Relaxed point defects in Ag2HgSiSe3S (Cm)

Each is one defect in a periodic cell, named by the atoms that it adds and removes. Nearby atoms may have rearranged, and its site needn't be the most stable one. Unless it was free, the lattice is the bulk crystal's, which may come from another functional.

Hg in place of one Se atom (Ag12Hg7S6Se17Si6, charge -1, atomic moments summing to 0.6 μB), loosely relaxed in r2SCAN+rVV10:
48
Lattice="-8.1724 4.0459 5.7908 -4.1772 8.0918 -5.8388 -4.1772 -8.0918 -5.8388" pbc="T T T"
S -8.675 0.061 -9.937
Se -6.336 -2.085 -7.637
Se -6.419 2.078 -7.574
Se -10.682 1.791 -7.369
Ag -4.417 -1.767 -5.96
Ag -8.502 2.422 -5.966
Ag -4.464 1.753 -5.929
Ag -13.002 2.116 -5.855
Ag -8.621 5.584 -5.901
Ag -8.212 -2.229 -5.818
Ag -4.546 -6.192 -5.728
Ag -4.479 6.286 -5.691
Hg -11.255 4.112 -4.963
Se -3.623 4.006 -4.6
Se -3.8 -3.979 -4.474
Se -7.814 0.107 -4.547
Se -7.975 7.919 -4.477
S -4.317 -0.024 -4.17
S -12.475 0.262 -4.248
S -8.473 -4.025 -4.138
S -8 3.996 -4.031
Hg -14.028 4.061 -3.935
Si -14.255 0.105 -3.091
Hg -9.923 0.053 -3.008
Si -6.08 0.054 -3.015
Si -14.373 7.979 -3.032
Hg -10.134 7.995 -2.978
Si -6.243 8.058 -2.955
Si -9.818 3.989 -2.925
Hg -5.61 4.12 -2.899
Hg -5.794 -4.042 -2.74
Se -10.702 -2.213 -1.83
Se -10.674 10.337 -1.798
Se -2.177 2.309 -1.691
Se -2.193 -2.327 -1.592
Se -6.461 -1.738 -1.578
Se -6.127 1.811 -1.568
Se -10.23 2.225 -1.517
Se -10.301 5.76 -1.537
Se -6.204 6.313 -1.489
Ag -8.863 -2.097 -0.056
Ag -8.206 1.639 0.075
Ag -8.351 6.417 0.091
Ag -4.167 2.14 0.172
Se -7.933 4.031 1.215
S -8.436 -0.263 1.61
Si -6.15 4.056 2.674
Hg -10.002 4.008 2.881

Hg in place of one Ag atom (Ag11Hg7S6Se18Si6, charge +1), loosely relaxed in r2SCAN+rVV10:
48
Lattice="-8.1724 4.0459 5.7908 -4.1772 8.0918 -5.8388 -4.1772 -8.0918 -5.8388" pbc="T T T"
S -8.455 0.042 -10.039
Si -10.271 0.015 -8.936
Se -6.438 -2.263 -7.501
Se -10.505 1.775 -7.49
Se -6.421 2.182 -7.5
Hg -4.43 -6.137 -5.879
Ag -4.465 -1.684 -5.949
Ag -12.673 1.748 -5.892
Ag -4.434 1.742 -5.895
Ag -8.575 -2.255 -5.838
Ag -8.554 2.236 -5.85
Ag -8.526 5.824 -5.839
Ag -4.412 6.252 -5.79
Se -7.808 -0.019 -4.578
Se -11.876 4.002 -4.612
Se -3.697 3.985 -4.573
Se -7.837 8.103 -4.603
Se -3.757 -3.932 -4.514
S -8.416 -4.043 -4.155
S -12.487 -0.01 -4.167
S -4.272 -0.004 -4.151
S -8.351 4.026 -4.171
Si -10.214 -4.059 -3.06
Si -14.3 0 -3.111
Si -10.145 4.038 -3.076
Si -6.071 0.003 -3.047
Hg -9.904 0.063 -3.011
Hg -13.888 4.008 -2.97
Hg -5.799 4.025 -2.994
Hg -9.903 8.088 -2.976
Hg -5.881 -4.032 -2.904
Se -2.245 2.186 -1.695
Se -10.427 5.829 -1.674
Se -6.29 6.304 -1.699
Se -10.467 10.337 -1.659
Se -2.196 -2.325 -1.59
Se -10.369 -2.239 -1.645
Se -6.309 -1.766 -1.611
Se -6.338 1.795 -1.646
Se -10.418 2.263 -1.641
Ag -8.439 6.359 -0.099
Ag -8.428 -1.806 0.022
Ag -8.467 1.82 0.011
Ag -4.392 2.271 -0.011
Se -7.77 4.103 1.25
S -8.339 -0.002 1.671
Si -10.125 -0.054 2.766
Hg -9.887 3.876 2.759

Si in place of one S atom (Ag12Hg6S5Se18Si7, charge -2), relaxed in r2SCAN+rVV10:
48
Lattice="-8.1724 4.0459 5.7908 -4.1772 8.0918 -5.8388 -4.1772 -8.0918 -5.8388" pbc="T T T"
Si -8.599 -0.027 -10.427
Si -10.213 -0.014 -8.819
Se -6.468 -2.239 -7.557
Se -6.443 2.225 -7.598
Se -10.608 1.767 -7.364
Ag -4.507 -1.491 -6.107
Ag -4.515 1.459 -6.102
Ag -8.513 2.361 -5.944
Ag -8.464 5.871 -5.937
Ag -8.507 -2.238 -5.824
Ag -12.81 1.907 -5.766
Ag -4.434 -5.899 -5.423
Ag -4.438 5.853 -5.446
Se -7.78 0.061 -4.588
Se -11.843 4.115 -4.587
Se -3.65 -3.658 -4.537
Se -3.645 3.631 -4.504
Se -7.872 8.054 -4.476
S -8.383 -4.068 -4.156
S -8.319 4.077 -4.169
S -4.232 -0.011 -4.115
S -12.504 0.058 -4.143
Hg -14.464 4.022 -3.775
Si -10.182 -4.064 -3.069
Si -6.041 -0.005 -3.057
Si -10.131 4.052 -3.09
Hg -5.723 -4.245 -2.98
Hg -9.839 -0.082 -2.962
Si -14.3 -0.017 -3.031
Hg -5.747 4.211 -2.998
Hg -9.996 8.145 -2.984
Se -10.514 -2.266 -1.66
Se -6.289 -1.839 -1.703
Se -6.236 1.813 -1.672
Se -10.387 2.238 -1.693
Se -10.405 5.822 -1.651
Se -10.536 10.359 -1.639
Se -2.04 -2.308 -1.547
Se -2.032 2.28 -1.523
Se -6.391 6.294 -1.514
Ag -8.47 -1.775 -0.138
Ag -8.388 1.768 -0.084
Ag -4.251 2.189 -0.028
Ag -8.552 6.29 0.11
Se -7.775 4.011 1.292
S -8.328 -0.028 1.629
Si -10.113 0.008 2.771
Hg -9.747 4.039 3.099

Si in place of one S atom (Ag12Hg6S5Se18Si7, charge -1, atomic moments summing to 0.5 μB), relaxed in r2SCAN+rVV10:
48
Lattice="-8.1724 4.0459 5.7908 -4.1772 8.0918 -5.8388 -4.1772 -8.0918 -5.8388" pbc="T T T"
Si -8.521 -0.007 -10.286
Si -10.278 -0.028 -8.825
Se -6.284 2.226 -7.453
Se -6.234 -2.279 -7.398
Se -10.551 1.773 -7.401
Ag -4.388 -6.302 -6.024
Ag -8.466 2.378 -5.983
Ag -8.43 -2.146 -5.946
Ag -8.503 5.785 -5.818
Ag -4.337 -1.841 -5.683
Ag -12.625 1.883 -5.694
Ag -4.423 1.965 -5.68
Se -7.793 0.079 -4.58
Se -3.75 -4.151 -4.529
Se -11.969 4.109 -4.473
Se -3.744 4.223 -4.501
Se -7.884 8.037 -4.506
S -8.355 -3.987 -4.252
S -12.528 -0.037 -4.151
S -4.262 0.048 -4.137
S -8.399 4.008 -4.105
Hg -14.511 3.967 -3.415
Si -10.118 -4.058 -3.101
Si -6.059 0.006 -3.057
Hg -5.886 -4.125 -2.964
Si -14.319 0.031 -3.038
Hg -9.896 0.029 -3.029
Si -10.214 4.03 -3.027
Hg -10.049 7.959 -3.048
Hg -5.844 4.074 -2.908
Se -2.246 -2.282 -1.677
Se -10.346 -2.244 -1.717
Se -6.263 -1.805 -1.664
Se -2.27 2.221 -1.698
Se -10.26 10.304 -1.724
Se -6.278 1.779 -1.615
Se -10.462 2.219 -1.642
Se -10.48 5.796 -1.585
Se -6.372 6.289 -1.539
Ag -12.475 10.405 -0.328
Ag -8.387 -1.807 -0.056
Ag -8.467 1.802 -0.07
Ag -8.537 6.266 0.027
Ag -4.309 2.179 0.051
Se -7.712 4.014 1.262
S -8.372 0.015 1.632
Si -10.154 -0.068 2.774
Hg -9.782 4.014 2.89

Si in place of one Se atom (Ag12Hg6S6Se17Si7, charge -2), loosely relaxed in r2SCAN+rVV10:
48
Lattice="-8.1724 4.0459 5.7908 -4.1772 8.0918 -5.8388 -4.1772 -8.0918 -5.8388" pbc="T T T"
S -8.491 -0.053 -10.059
Se -6.388 -2.188 -7.605
Se -6.479 2.176 -7.615
Se -10.641 1.666 -7.522
Ag -4.506 1.789 -6.025
Ag -8.613 2.479 -6.047
Ag -4.448 -1.793 -5.942
Ag -8.762 5.615 -5.892
Ag -4.386 6.228 -5.9
Ag -4.306 -6.232 -5.812
Ag -8.326 -2.152 -5.789
Ag -12.594 1.905 -5.519
Si -11.586 4.021 -5.01
Se -7.872 0.166 -4.586
Se -3.666 3.967 -4.58
Se -7.936 7.913 -4.543
Se -3.892 -3.975 -4.447
S -4.288 0.049 -4.253
S -8.481 -4.03 -4.17
S -12.53 -0.151 -4.143
S -8.256 3.984 -4.092
Hg -13.695 4.028 -3.586
Si -10.195 4.001 -3.179
Si -6.07 0.069 -3.129
Si -6.095 8.027 -3.13
Si -10.228 -4.039 -2.988
Si -14.323 -0.025 -3.041
Hg -5.773 4.085 -3.036
Hg -9.939 -0.023 -2.932
Hg -10.049 8.036 -2.933
Hg -5.96 -4.043 -2.736
Se -6.464 -1.653 -1.683
Se -6.202 1.831 -1.656
Se -10.398 2.247 -1.65
Se -10.404 5.759 -1.648
Se -6.192 6.282 -1.621
Se -10.351 10.315 -1.6
Se -10.29 -2.256 -1.544
Se -2.31 -2.262 -1.535
Se -2.197 2.26 -1.534
Ag -8.362 1.928 -0.109
Ag -8.379 6.271 -0.146
Ag -4.31 2.123 0.146
Ag -8.337 -1.905 0.452
Se -7.839 4.085 1.393
S -8.475 0.203 1.694
Si -10.262 0.022 2.8
Hg -9.976 4.038 2.953

Si in place of one Se atom (Ag12Hg6S6Se17Si7, charge -1, atomic moments summing to 0.6 μB), loosely relaxed in r2SCAN+rVV10:
48
Lattice="-8.1724 4.0459 5.7908 -4.1772 8.0918 -5.8388 -4.1772 -8.0918 -5.8388" pbc="T T T"
S -8.457 -0.025 -9.955
Se -6.406 -2.182 -7.545
Se -10.605 1.748 -7.52
Se -6.469 2.188 -7.515
Ag -4.451 1.78 -5.962
Ag -8.636 2.434 -5.958
Ag -4.436 -1.784 -5.93
Ag -8.666 5.634 -5.937
Ag -4.436 -6.289 -5.753
Ag -8.421 -2.194 -5.803
Ag -12.742 1.978 -5.774
Ag -4.451 6.27 -5.79
Si -11.689 4.029 -4.841
Se -7.851 0.109 -4.581
Se -3.686 3.994 -4.556
Se -7.85 7.96 -4.584
Se -3.778 -4.002 -4.513
S -8.455 -4.045 -4.161
S -4.295 0.013 -4.205
S -12.508 0.082 -4.185
S -8.241 4.031 -4.109
Hg -13.657 4.107 -3.312
Si -14.304 0.046 -3.062
Si -6.079 0.049 -3.09
Si -10.132 4.027 -3.115
Si -6.088 8.04 -3.075
Hg -5.761 4.074 -2.963
Hg -9.913 8.042 -2.962
Hg -5.831 -4.042 -2.861
Hg -9.905 0.046 -2.95
Se -10.486 -2.24 -1.682
Se -6.413 -1.737 -1.676
Se -10.489 10.316 -1.69
Se -2.231 -2.277 -1.606
Se -6.247 1.803 -1.624
Se -10.354 2.273 -1.601
Se -2.183 2.286 -1.603
Se -10.372 5.804 -1.628
Se -6.268 6.292 -1.594
Ag -8.374 1.734 0.018
Ag -8.414 6.345 0.01
Ag -8.576 -2.003 0.091
Ag -4.306 2.162 0.087
Se -7.844 4.045 1.265
S -8.386 -0.09 1.67
Si -10.186 -0.047 2.784
Si -6.075 4.044 2.761
Hg -9.94 4.051 2.892

Si in place of one Ag atom (Ag11Hg6S6Se18Si7, charge +3), loosely relaxed in r2SCAN+rVV10:
48
Lattice="-8.1724 4.0459 5.7908 -4.1772 8.0918 -5.8388 -4.1772 -8.0918 -5.8388" pbc="T T T"
S -8.572 0.235 -10.463
Se -6.394 2.009 -7.558
Se -6.366 -2.215 -7.487
Se -10.395 1.809 -7.515
Ag -8.621 -2.242 -5.979
Ag -4.353 1.755 -5.985
Si -4.247 -6.069 -5.885
Ag -12.539 1.659 -5.907
Ag -4.458 6.078 -5.857
Ag -4.441 -1.883 -5.78
Ag -8.429 2.153 -5.8
Ag -8.541 5.881 -5.681
Se -11.684 3.952 -4.667
Se -3.939 -4.201 -4.508
Se -7.786 -0.098 -4.506
Se -3.484 3.897 -4.501
S -4.295 0.024 -4.177
S -8.266 3.993 -4.157
S -12.321 -0.046 -4.124
S -8.691 -3.789 -4.046
Si -6.175 8.277 -3.275
Hg -9.848 0.458 -3.103
Hg -13.68 3.924 -3.055
Hg -5.729 3.985 -3.146
Si -14.29 7.872 -3.105
Si -14.109 0.022 -3.014
Si -6.049 0.073 -2.972
Si -10.047 4.083 -3.024
Hg -9.989 8.1 -2.974
Hg -6.391 -3.944 -2.691
Se -6.153 6.396 -1.997
Se -2.344 -2.543 -1.601
Se -6.196 1.889 -1.59
Se -10.281 5.875 -1.627
Se -10.448 10.304 -1.559
Se -6.279 -1.681 -1.51
Se -10.369 2.383 -1.495
Se -10.521 -2.186 -1.442
Se -1.955 2.233 -1.412
Ag -8.139 6.453 -0.234
Ag -8.429 -1.897 0.071
Ag -8.309 1.922 0.052
Ag -4.242 2.547 0.055
Se -3.794 0.173 1.17
Se -7.979 4.214 1.391
S -8.364 0.001 1.625
Hg -10.103 3.59 2.692
Si -6.286 4.01 2.905

Si in place of one Hg atom (Ag12Hg5S6Se18Si7, charge +2), loosely relaxed in r2SCAN+rVV10:
48
Lattice="-8.1724 4.0459 5.7908 -4.1772 8.0918 -5.8388 -4.1772 -8.0918 -5.8388" pbc="T T T"
S -8.143 -0.047 -10.016
Si -10.063 -0.013 -8.842
Se -6.359 -1.992 -7.574
Se -6.383 1.945 -7.556
Se -10.371 1.794 -7.498
Ag -12.65 1.934 -5.992
Ag -4.25 -6.296 -5.874
Ag -8.515 -2.184 -5.841
Ag -4.415 1.708 -5.819
Ag -8.543 5.901 -5.759
Ag -4.493 -1.661 -5.735
Ag -8.521 2.205 -5.744
Se -7.397 8.128 -4.738
Se -3.781 -4.041 -4.557
Se -3.754 4.057 -4.555
Se -7.823 -0.009 -4.488
S -8.37 -4.078 -4.272
S -12.504 0.088 -4.31
Se -12.483 4.062 -4.34
S -8.7 4.061 -4.142
S -4.273 0.048 -3.984
Si -14.277 0.059 -3.201
Hg -9.502 8.02 -3.141
Hg -5.902 -3.966 -3.001
Hg -9.998 0.039 -2.999
Si -14.427 4.034 -3.044
Si -6.109 -0.006 -2.945
Si -10.394 4.072 -2.932
Hg -5.732 3.929 -2.842
Se -10.368 10.225 -1.884
Se -10.397 -2.299 -1.758
Se -10.487 5.989 -1.702
Se -6.271 6.271 -1.679
Se -10.564 2.247 -1.589
Se -2.094 2.419 -1.613
Se -2.204 -2.453 -1.549
Se -6.335 -1.804 -1.538
Se -6.446 1.783 -1.546
Ag -4.336 2.266 -0.169
Ag -12.417 10.31 -0.206
Ag -8.545 -1.796 -0.039
Ag -8.484 6.262 -0.045
Ag -8.629 1.771 0.065
Se -7.845 4.045 1.254
S -8.332 -0.051 1.683
Si -10.152 -0.073 2.668
Si -5.998 4.017 2.663
Hg -9.867 3.981 2.957
